Relaxed crystal structures

Nb2N (Pnma), relaxed in r2SCAN:
{"group": "Pnma", "cell": {"a": 10.729, "b": 3.094, "c": 4.888}, "sites": [["Nb", "4c", 0.0456, 0.25, 0.2535], ["Nb", "4c", 0.2071, 0.25, 0.7406], ["N", "4c", 0.3768, 0.25, 0.4928]]}
